Relaxed structures from a DFT study of the etch step *TiCl2 + HCl(g) → *TiCl2-Cl + H (on 1 O) (HCl splitting its H-Cl bond) on chlorinated rutile TiO2(110), with 2.6 terminal Cl and 2.6 bridging Cl per nm²

They can include metastable forms and reference structures, such as a clean host or a free molecule. Learned potentials proposed many of the starting structures, and made any amorphous part.

A slab (Cl6H12O75Ti36), relaxed in r2SCAN+rVV10 with the first 54 atoms held:
129
Lattice="10.9719 0 0 3.3121 10.4601 0 0 0 30" pbc="T T F"
H 0.694 0.504 6
H 3.074 2.247 6
H 5.455 3.991 6
H 7.835 5.734 6
H 10.216 7.477 6
H 12.597 9.221 6
H 6.2 1.511 6.433
O 2.484 1.582 6.391
O 4.865 3.325 6.391
H 8.581 3.255 6.433
H 10.962 4.998 6.433
O 7.245 5.068 6.391
H 2.371 6.741 6.433
O 9.626 6.812 6.391
H 4.751 8.485 6.433
O 12.007 8.555 6.391
H 7.132 10.228 6.433
O 3.415 10.299 6.391
O 6.676 0.872 7.001
O 9.057 2.615 7.001
O 11.438 4.358 7.001
O 2.846 6.102 7.001
O 5.227 7.845 7.001
O 7.608 9.588 7.001
Ti 0 0 8.27
Ti 5.486 0 8.27
O 9.032 0.152 8.27
O 4.321 1.591 8.27
Ti 2.381 1.743 8.27
Ti 7.867 1.743 8.27
O 11.413 1.895 8.27
O 6.701 3.335 8.27
Ti 4.761 3.487 8.27
Ti 10.247 3.487 8.27
O 2.821 3.639 8.27
O 9.082 5.078 8.27
Ti 1.656 5.23 8.27
Ti 7.142 5.23 8.27
O 5.202 5.382 8.27
O 11.463 6.821 8.27
Ti 4.037 6.973 8.27
Ti 9.523 6.973 8.27
O 7.583 7.125 8.27
O 2.871 8.565 8.27
Ti 6.417 8.717 8.27
Ti 11.903 8.717 8.27
O 9.963 8.869 8.27
O 5.252 10.308 8.27
O 6.676 0.872 9.538
O 9.057 2.615 9.538
O 11.438 4.358 9.538
O 2.846 6.102 9.538
O 5.227 7.845 9.538
O 7.608 9.588 9.538
O 0.034 0.005 10.266
O 2.415 1.745 10.302
O 4.763 3.457 10.297
O 7.163 5.218 10.279
O 9.542 6.968 10.285
O 11.909 8.703 10.272
Ti 5.911 4.309 11.446
Ti 13.115 9.575 11.353
O 8.629 0.709 11.528
Ti 1.296 0.932 11.498
O 10.999 2.453 11.542
O 7.138 2.752 11.546
O 2.418 4.204 11.549
O 9.503 4.488 11.544
O 4.801 5.948 11.53
Ti 8.354 6.12 11.493
O 11.895 6.248 11.532
O 7.179 7.688 11.535
O 3.297 7.994 11.527
O 9.566 9.437 11.544
Ti 7.608 9.594 11.532
O 5.687 9.733 11.542
Ti 6.701 0.844 11.573
O 4.766 1.01 11.574
Ti 9.068 2.624 11.551
Ti 11.462 4.345 11.599
Ti 2.86 6.094 11.561
Ti 10.665 7.771 11.595
Ti 3.605 2.622 11.734
Ti 5.233 7.834 11.654
O 2.384 1.722 12.848
O 4.803 3.502 12.838
O 7.166 5.218 12.781
O 9.535 6.959 12.809
O 11.929 8.723 12.794
O 14.274 10.437 12.777
O 11.459 4.369 13.504
O 2.854 6.112 13.503
O 5.224 7.843 13.546
O 7.611 9.568 13.508
O 6.719 0.872 13.582
O 9.063 2.587 13.57
Ti 3.329 10.453 14.545
Ti 7.163 5.229 14.553
Ti 11.888 8.733 14.58
Ti 7.887 1.761 14.698
O 11.406 1.861 14.821
O 5.265 5.399 14.804
Ti 3.935 6.909 14.827
O 7.584 7.087 14.844
Ti 6.479 8.736 14.818
O 9.993 8.862 14.84
O 5.215 10.274 14.82
O 9.055 0.132 14.891
O 4.343 1.602 14.877
O 6.751 3.347 14.855
O 2.853 3.601 14.867
Ti 10.396 3.583 14.863
O 9.082 5.08 14.85
O 11.482 6.872 14.891
O 2.854 8.585 14.89
Ti 8.686 10.41 14.886
Ti 2.374 1.728 15.046
Ti 4.78 3.52 15.036
Ti 1.696 5.236 14.965
Ti 9.544 6.967 15.078
O 11.476 4.368 16.035
O 2.88 6.086 16.026
O 7.585 9.566 15.999
Cl 9.117 2.644 16.65
Cl 6.681 0.777 16.659
Cl 5.245 7.825 16.669
Cl 2.25 1.604 17.247
Cl 4.887 3.683 17.24
Cl 9.493 6.983 17.284

A slab (Cl7H13O75Ti36), relaxed in r2SCAN+rVV10 with the first 54 atoms held:
131
Lattice="10.9719 0 0 3.3121 10.4601 0 0 0 30" pbc="T T F"
H 0.694 0.504 6
H 3.074 2.247 6
H 5.455 3.991 6
H 7.835 5.734 6
H 10.216 7.477 6
H 12.597 9.221 6
H 6.2 1.511 6.433
O 2.484 1.582 6.391
O 4.865 3.325 6.391
H 8.581 3.255 6.433
H 10.962 4.998 6.433
O 7.245 5.068 6.391
H 2.371 6.741 6.433
O 9.626 6.812 6.391
H 4.751 8.485 6.433
O 12.007 8.555 6.391
H 7.132 10.228 6.433
O 3.415 10.299 6.391
O 6.676 0.872 7.001
O 9.057 2.615 7.001
O 11.438 4.358 7.001
O 2.846 6.102 7.001
O 5.227 7.845 7.001
O 7.608 9.588 7.001
Ti 0 0 8.27
Ti 5.486 0 8.27
O 9.032 0.152 8.27
O 4.321 1.591 8.27
Ti 2.381 1.743 8.27
Ti 7.867 1.743 8.27
O 11.413 1.895 8.27
O 6.701 3.335 8.27
Ti 4.761 3.487 8.27
Ti 10.247 3.487 8.27
O 2.821 3.639 8.27
O 9.082 5.078 8.27
Ti 1.656 5.23 8.27
Ti 7.142 5.23 8.27
O 5.202 5.382 8.27
O 11.463 6.821 8.27
Ti 4.037 6.973 8.27
Ti 9.523 6.973 8.27
O 7.583 7.125 8.27
O 2.871 8.565 8.27
Ti 6.417 8.717 8.27
Ti 11.903 8.717 8.27
O 9.963 8.869 8.27
O 5.252 10.308 8.27
O 6.676 0.872 9.538
O 9.057 2.615 9.538
O 11.438 4.358 9.538
O 2.846 6.102 9.538
O 5.227 7.845 9.538
O 7.608 9.588 9.538
O 2.42 1.745 10.296
O 4.764 3.457 10.293
O 7.166 5.219 10.274
O 9.555 6.975 10.296
O 11.903 8.698 10.289
O 3.335 10.454 10.269
Ti 8.354 6.109 11.443
Ti 13.104 9.569 11.391
O 8.628 0.71 11.529
Ti 1.291 0.916 11.478
O 10.998 2.451 11.53
O 7.137 2.752 11.544
O 2.417 4.203 11.539
Ti 5.896 4.3 11.46
O 9.504 4.492 11.543
O 4.802 5.946 11.522
O 11.892 6.248 11.54
O 7.185 7.686 11.527
O 3.299 7.992 11.533
O 9.567 9.435 11.547
Ti 7.617 9.585 11.533
O 5.689 9.731 11.537
Ti 6.695 0.853 11.571
O 4.766 1.009 11.572
Ti 9.074 2.619 11.553
Ti 11.465 4.342 11.595
Ti 2.861 6.095 11.557
Ti 5.238 7.832 11.65
Ti 10.706 7.801 11.628
Ti 3.591 2.613 11.728
O 2.379 1.72 12.836
O 4.799 3.5 12.833
O 7.165 5.22 12.768
O 9.529 6.963 12.836
O 11.928 8.723 12.835
O 3.31 10.453 12.765
O 11.465 4.352 13.498
O 2.858 6.093 13.494
O 5.241 7.834 13.536
O 7.615 9.564 13.506
O 6.718 0.871 13.579
O 9.065 2.588 13.563
Ti 7.149 5.22 14.536
Ti 3.338 10.452 14.531
Ti 7.887 1.759 14.69
Ti 11.904 8.735 14.707
O 11.416 1.861 14.821
O 6.747 3.343 14.843
O 9.078 5.064 14.815
O 5.258 5.391 14.794
O 11.464 6.841 14.842
Ti 3.937 6.901 14.807
O 7.575 7.078 14.82
O 2.902 8.589 14.822
Ti 6.482 8.727 14.817
O 9.998 8.859 14.843
O 5.228 10.274 14.811
O 9.074 0.149 14.867
O 4.34 1.598 14.869
O 2.855 3.595 14.867
Ti 10.406 3.563 14.86
Ti 9.546 6.935 14.876
Ti 8.693 10.397 14.885
Ti 2.384 1.713 15.047
Ti 4.778 3.51 15.037
Ti 1.701 5.222 14.955
O 11.474 4.366 16.03
O 2.873 6.094 16.011
O 7.591 9.555 15.997
Cl 6.658 0.815 16.646
Cl 9.114 2.644 16.645
Cl 5.239 7.822 16.66
Cl 2.255 1.592 17.248
Cl 4.885 3.689 17.239
Cl 9.437 6.921 17.225
Cl 12.111 8.636 17.311
H 10.949 7.895 17.41

A slab (Cl7H13O75Ti36), relaxed in r2SCAN+rVV10 with the first 54 atoms held:
131
Lattice="10.9719 0 0 3.3121 10.4601 0 0 0 30" pbc="T T F"
H 0.694 0.504 6
H 3.074 2.247 6
H 5.455 3.991 6
H 7.835 5.734 6
H 10.216 7.477 6
H 12.597 9.221 6
H 6.2 1.511 6.433
O 2.484 1.582 6.391
O 4.865 3.325 6.391
H 8.581 3.255 6.433
H 10.962 4.998 6.433
O 7.245 5.068 6.391
H 2.371 6.741 6.433
O 9.626 6.812 6.391
H 4.751 8.485 6.433
O 12.007 8.555 6.391
H 7.132 10.228 6.433
O 3.415 10.299 6.391
O 6.676 0.872 7.001
O 9.057 2.615 7.001
O 11.438 4.358 7.001
O 2.846 6.102 7.001
O 5.227 7.845 7.001
O 7.608 9.588 7.001
Ti 0 0 8.27
Ti 5.486 0 8.27
O 9.032 0.152 8.27
O 4.321 1.591 8.27
Ti 2.381 1.743 8.27
Ti 7.867 1.743 8.27
O 11.413 1.895 8.27
O 6.701 3.335 8.27
Ti 4.761 3.487 8.27
Ti 10.247 3.487 8.27
O 2.821 3.639 8.27
O 9.082 5.078 8.27
Ti 1.656 5.23 8.27
Ti 7.142 5.23 8.27
O 5.202 5.382 8.27
O 11.463 6.821 8.27
Ti 4.037 6.973 8.27
Ti 9.523 6.973 8.27
O 7.583 7.125 8.27
O 2.871 8.565 8.27
Ti 6.417 8.717 8.27
Ti 11.903 8.717 8.27
O 9.963 8.869 8.27
O 5.252 10.308 8.27
O 6.676 0.872 9.538
O 9.057 2.615 9.538
O 11.438 4.358 9.538
O 2.846 6.102 9.538
O 5.227 7.845 9.538
O 7.608 9.588 9.538
O 2.42 1.742 10.296
O 4.766 3.454 10.293
O 7.165 5.214 10.274
O 9.554 6.97 10.289
O 11.91 8.699 10.28
O 3.341 10.454 10.267
Ti 5.91 4.305 11.446
Ti 13.105 9.564 11.375
O 8.629 0.708 11.527
Ti 1.294 0.922 11.484
O 11.002 2.453 11.531
Ti 9.072 2.615 11.549
O 7.14 2.749 11.549
O 2.418 4.201 11.535
O 9.505 4.486 11.546
O 4.803 5.945 11.518
Ti 2.857 6.089 11.545
Ti 8.369 6.116 11.47
O 11.899 6.246 11.542
O 7.182 7.686 11.524
O 3.299 7.989 11.539
O 9.566 9.436 11.544
Ti 7.611 9.587 11.533
O 5.689 9.729 11.542
Ti 6.698 0.845 11.572
O 4.768 1.008 11.575
Ti 11.463 4.342 11.594
Ti 5.24 7.826 11.633
Ti 10.68 7.786 11.636
Ti 3.602 2.617 11.732
O 10.966 0.001 12.762
O 2.384 1.724 12.842
O 4.802 3.5 12.835
O 7.161 5.217 12.769
O 9.526 6.958 12.815
O 11.921 8.727 12.825
O 11.472 4.356 13.503
O 2.87 6.067 13.496
O 5.245 7.826 13.537
O 7.622 9.563 13.509
O 6.724 0.862 13.586
O 9.072 2.578 13.568
Ti 7.162 5.221 14.537
Ti 3.336 10.44 14.526
Ti 7.895 1.751 14.696
Ti 11.892 8.724 14.666
O 11.419 1.862 14.82
O 6.755 3.336 14.847
O 9.079 5.058 14.814
O 5.257 5.387 14.802
Ti 3.957 6.9 14.758
O 7.575 7.076 14.821
O 2.911 8.574 14.761
Ti 6.489 8.728 14.819
O 5.23 10.274 14.809
O 9.077 0.132 14.88
O 4.348 1.595 14.876
O 2.862 3.606 14.886
Ti 10.4 3.569 14.853
O 11.465 6.84 14.851
O 10 8.849 14.86
Ti 8.693 10.402 14.886
Ti 2.371 1.718 15.044
Ti 4.789 3.501 15.037
Ti 1.696 5.219 14.961
Ti 9.539 6.94 15.047
O 11.476 4.368 16.032
O 2.832 6.172 16.03
O 7.593 9.554 16
Cl 9.123 2.641 16.646
Cl 6.689 0.776 16.659
Cl 5.231 7.821 16.652
H 13.076 7.402 16.996
Cl 2.257 1.59 17.247
Cl 4.898 3.68 17.242
Cl 9.394 6.88 17.251
Cl 12.404 8.499 17.34

A slab (Cl7H13O75Ti36), relaxed in r2SCAN+rVV10 with the first 54 atoms held:
131
Lattice="10.9719 0 0 3.3121 10.4601 0 0 0 30" pbc="T T F"
H 0.694 0.504 6
H 3.074 2.247 6
H 5.455 3.991 6
H 7.835 5.734 6
H 10.216 7.477 6
H 12.597 9.221 6
H 6.2 1.511 6.433
O 2.484 1.582 6.391
O 4.865 3.325 6.391
H 8.581 3.255 6.433
H 10.962 4.998 6.433
O 7.245 5.068 6.391
H 2.371 6.741 6.433
O 9.626 6.812 6.391
H 4.751 8.485 6.433
O 12.007 8.555 6.391
H 7.132 10.228 6.433
O 3.415 10.299 6.391
O 6.676 0.872 7.001
O 9.057 2.615 7.001
O 11.438 4.358 7.001
O 2.846 6.102 7.001
O 5.227 7.845 7.001
O 7.608 9.588 7.001
Ti 0 0 8.27
Ti 5.486 0 8.27
O 9.032 0.152 8.27
O 4.321 1.591 8.27
Ti 2.381 1.743 8.27
Ti 7.867 1.743 8.27
O 11.413 1.895 8.27
O 6.701 3.335 8.27
Ti 4.761 3.487 8.27
Ti 10.247 3.487 8.27
O 2.821 3.639 8.27
O 9.082 5.078 8.27
Ti 1.656 5.23 8.27
Ti 7.142 5.23 8.27
O 5.202 5.382 8.27
O 11.463 6.821 8.27
Ti 4.037 6.973 8.27
Ti 9.523 6.973 8.27
O 7.583 7.125 8.27
O 2.871 8.565 8.27
Ti 6.417 8.717 8.27
Ti 11.903 8.717 8.27
O 9.963 8.869 8.27
O 5.252 10.308 8.27
O 6.676 0.872 9.538
O 9.057 2.615 9.538
O 11.438 4.358 9.538
O 2.846 6.102 9.538
O 5.227 7.845 9.538
O 7.608 9.588 9.538
O 0.034 0.006 10.259
O 2.419 1.748 10.295
O 4.781 3.472 10.306
O 7.162 5.22 10.304
O 9.522 6.954 10.294
O 11.902 8.699 10.261
Ti 13.111 9.576 11.345
O 8.63 0.711 11.52
Ti 1.298 0.918 11.507
O 10.999 2.45 11.537
O 2.421 4.205 11.537
Ti 5.951 4.346 11.459
O 4.801 5.948 11.537
O 11.894 6.248 11.527
O 7.178 7.689 11.546
Ti 10.648 7.767 11.534
O 3.298 7.996 11.52
O 9.563 9.438 11.538
Ti 7.615 9.584 11.528
O 5.683 9.732 11.537
Ti 6.691 0.857 11.573
O 4.764 1.014 11.563
Ti 9.072 2.615 11.55
O 7.136 2.753 11.552
Ti 11.462 4.343 11.593
O 9.503 4.487 11.552
Ti 2.853 6.105 11.56
Ti 8.34 6.092 11.613
Ti 3.591 2.621 11.666
Ti 5.239 7.829 11.655
O 2.39 1.727 12.821
O 9.543 6.967 12.82
O 11.934 8.729 12.763
O 14.273 10.438 12.759
O 4.785 3.493 12.857
O 7.161 5.215 12.852
O 11.461 4.366 13.493
O 2.864 6.106 13.497
O 5.23 7.831 13.547
O 7.605 9.573 13.499
O 6.715 0.882 13.572
O 9.051 2.602 13.569
Ti 11.898 8.739 14.538
Ti 3.317 10.454 14.529
Ti 7.879 1.769 14.696
Ti 7.153 5.245 14.744
O 4.323 1.587 14.845
O 11.405 1.861 14.779
Ti 4.741 3.475 14.829
O 2.828 3.591 14.83
O 5.242 5.382 14.837
Ti 3.932 6.905 14.83
O 11.498 6.874 14.827
O 7.605 7.114 14.846
Ti 6.478 8.733 14.81
O 10 8.881 14.781
O 5.213 10.279 14.782
O 9.055 0.133 14.858
O 6.72 3.324 14.876
Ti 10.379 3.603 14.854
O 9.111 5.099 14.853
O 2.854 8.588 14.86
Ti 8.689 10.4 14.873
Ti 2.337 1.711 15.029
Ti 1.69 5.236 14.951
Ti 9.579 6.992 15.04
O 11.475 4.372 16.026
O 2.865 6.09 16.022
O 7.586 9.569 15.991
Cl 6.68 0.772 16.65
Cl 9.176 2.567 16.63
Cl 5.19 7.907 16.656
Cl 2.171 1.554 17.228
Cl 4.657 3.549 17.225
Cl 9.714 7.154 17.243
H 6.022 4.454 17.346
Cl 7.217 5.253 17.282

A slab (Cl7H13O75Ti36), relaxed in r2SCAN+rVV10 with the first 54 atoms held:
131
Lattice="10.9719 0 0 3.3121 10.4601 0 0 0 30" pbc="T T F"
H 0.694 0.504 6
H 3.074 2.247 6
H 5.455 3.991 6
H 7.835 5.734 6
H 10.216 7.477 6
H 12.597 9.221 6
H 6.2 1.511 6.433
O 2.484 1.582 6.391
O 4.865 3.325 6.391
H 8.581 3.255 6.433
H 10.962 4.998 6.433
O 7.245 5.068 6.391
H 2.371 6.741 6.433
O 9.626 6.812 6.391
H 4.751 8.485 6.433
O 12.007 8.555 6.391
H 7.132 10.228 6.433
O 3.415 10.299 6.391
O 6.676 0.872 7.001
O 9.057 2.615 7.001
O 11.438 4.358 7.001
O 2.846 6.102 7.001
O 5.227 7.845 7.001
O 7.608 9.588 7.001
Ti 0 0 8.27
Ti 5.486 0 8.27
O 9.032 0.152 8.27
O 4.321 1.591 8.27
Ti 2.381 1.743 8.27
Ti 7.867 1.743 8.27
O 11.413 1.895 8.27
O 6.701 3.335 8.27
Ti 4.761 3.487 8.27
Ti 10.247 3.487 8.27
O 2.821 3.639 8.27
O 9.082 5.078 8.27
Ti 1.656 5.23 8.27
Ti 7.142 5.23 8.27
O 5.202 5.382 8.27
O 11.463 6.821 8.27
Ti 4.037 6.973 8.27
Ti 9.523 6.973 8.27
O 7.583 7.125 8.27
O 2.871 8.565 8.27
Ti 6.417 8.717 8.27
Ti 11.903 8.717 8.27
O 9.963 8.869 8.27
O 5.252 10.308 8.27
O 6.676 0.872 9.538
O 9.057 2.615 9.538
O 11.438 4.358 9.538
O 2.846 6.102 9.538
O 5.227 7.845 9.538
O 7.608 9.588 9.538
O 0.016 0.025 10.274
O 2.393 1.729 10.31
O 4.819 3.448 10.291
O 7.188 5.191 10.295
O 9.535 6.954 10.284
O 11.9 8.729 10.266
Ti 6.7 0.841 11.369
Ti 9.07 2.615 11.367
O 2.399 4.192 11.549
O 4.807 5.948 11.523
O 7.197 7.706 11.547
Ti 10.74 7.782 11.455
O 3.31 7.979 11.532
Ti 13.206 9.618 11.506
O 8.608 0.741 11.648
Ti 1.266 0.875 11.628
O 4.832 1.028 11.641
O 10.936 2.431 11.644
Ti 3.571 2.633 11.625
Ti 5.92 4.317 11.568
O 9.468 4.438 11.644
Ti 2.854 6.074 11.573
Ti 8.3 6.098 11.572
O 11.89 6.234 11.553
Ti 5.235 7.82 11.621
O 9.6 9.476 11.602
O 5.706 9.73 11.572
O 7.161 2.718 11.696
Ti 7.624 9.595 11.674
Ti 11.434 4.331 11.784
O 2.426 1.723 12.832
O 4.766 3.514 12.82
O 7.159 5.246 12.833
O 9.553 6.967 12.814
O 11.93 8.719 12.756
O 14.268 10.427 12.806
O 2.865 6.053 13.495
O 5.262 7.821 13.541
O 11.439 4.342 13.581
O 7.648 9.58 13.568
Ti 11.904 8.712 14.542
O 11.416 1.91 14.73
O 9.982 8.925 14.747
O 4.441 1.544 14.834
O 6.716 3.356 14.792
O 2.852 3.592 14.821
O 9.142 5.038 14.824
Ti 7.165 5.084 14.756
O 5.264 5.396 14.834
Ti 3.976 6.831 14.818
O 11.494 6.849 14.826
Ti 9.556 6.956 14.787
O 7.631 7.123 14.837
O 2.865 8.498 14.789
Ti 6.473 8.652 14.782
O 5.262 10.272 14.778
Ti 3.373 10.335 14.932
O 8.944 0.02 15.044
Ti 2.323 1.754 14.969
Ti 4.849 3.417 14.995
Ti 1.729 5.199 14.984
Ti 8.679 10.353 15.145
Ti 10.387 3.542 15.192
O 2.885 6.072 16.032
O 7.553 9.537 16.105
O 11.527 4.379 16.187
O 9.296 2.583 16.298
Cl 5.21 7.876 16.642
O 10.765 0.161 16.687
Cl 6.669 0.693 16.931
Ti 9.122 0.913 16.86
Cl 2.31 1.618 17.171
Cl 4.758 3.556 17.2
Cl 9.717 7.16 17.168
Cl 7.321 5.148 17.304
H 8.389 6.041 17.349
Cl 9.026 0.871 19.074
